Relaxed point defects in ZnFe8Co3O16 (Cm)

Each is one defect in a periodic cell, named by the atoms that it adds and removes. Nearby atoms may have rearranged, and its site needn't be the most stable one. Unless it was free, the lattice is the bulk crystal's, which may come from another functional.

One O vacancy (Co9Fe24O47Zn3, net moment 57 μB), relaxed in r2SCAN+U:
83
Lattice="-10.3019 0 0.0335 5.151 -8.9436 -0.0167 6.8366 -17.8871 9.6724" pbc="T T T"
Co -5.146 -8.945 0.036
Fe 1.671 -8.944 0.629
Fe -3.477 -5.951 0.653
Fe -8.628 -2.994 0.668
O 0.765 -10.466 1.259
O -4.368 -10.407 1.278
O -1.692 -8.944 1.285
O 3.465 -8.944 1.274
O -4.369 -7.481 1.277
O 0.764 -7.423 1.259
O -1.691 -5.958 1.294
O -6.813 -5.95 1.297
O 0.768 -4.513 1.264
O -4.383 -4.432 1.28
O -6.842 -2.988 1.311
O -1.663 -2.995 1.28
Fe -0.863 -13.397 2.426
Co 1.706 -11.944 2.403
Fe -0.881 -10.458 2.404
Fe 4.306 -10.431 2.391
Co -3.447 -8.944 2.441
Fe -5.996 -7.457 2.425
Fe -0.881 -7.43 2.405
Co 1.706 -5.944 2.403
Fe -0.863 -4.491 2.426
O 5.08 -14.912 3.471
O -0.071 -11.92 3.487
O -5.219 -8.944 3.496
O -0.087 -14.898 3.622
O -2.508 -13.467 3.642
O 2.643 -13.366 3.624
O 5.064 -11.934 3.604
O 2.676 -10.563 3.581
O -2.522 -10.379 3.645
O -0.174 -8.944 3.585
O -2.522 -7.509 3.646
O 2.675 -7.326 3.582
Fe 1.722 -8.945 3.86
Fe 1.733 -14.904 4.253
Fe -3.419 -11.928 4.268
Fe 3.43 -17.888 4.874
Fe -1.75 -14.924 4.894
Fe 3.401 -11.909 4.877
Zn -0.048 -17.888 5.446
Zn 5.094 -14.901 5.441
Zn -0.058 -11.93 5.457
O -1.035 -19.44 6.103
O 4.208 -19.253 6.104
O 1.828 -17.887 6.102
O 4.209 -16.523 6.104
O -1.037 -16.337 6.104
O -3.339 -14.948 6.132
O 1.757 -14.908 6.142
O -0.986 -13.535 6.103
O 4.165 -13.298 6.086
O 1.811 -11.884 6.113
O -3.395 -11.923 6.158
Fe 2.548 -22.363 7.277
Fe 7.701 -22.351 7.264
Co -0.036 -20.858 7.283
Fe 2.564 -19.378 7.278
Fe 7.718 -19.364 7.304
Co 5.155 -17.888 7.309
Fe -2.579 -16.402 7.348
Fe 2.566 -16.395 7.277
Co -0.034 -14.917 7.282
O 8.519 -23.852 8.38
O 3.362 -23.825 8.447
O 6.062 -22.395 8.408
O 0.911 -22.325 8.424
O 3.368 -20.868 8.397
O 8.514 -20.898 8.432
O 0.907 -19.419 8.424
O 6.055 -19.32 8.41
O -1.787 -17.887 8.433
O 3.347 -17.887 8.425
O 6.056 -16.454 8.408
O 0.906 -16.356 8.424
Fe 10.311 -23.847 9.026
Fe 5.16 -20.872 9.042
Fe 0.016 -17.887 9.065
Co 6.833 -23.85 9.669
Co 1.682 -20.869 9.686
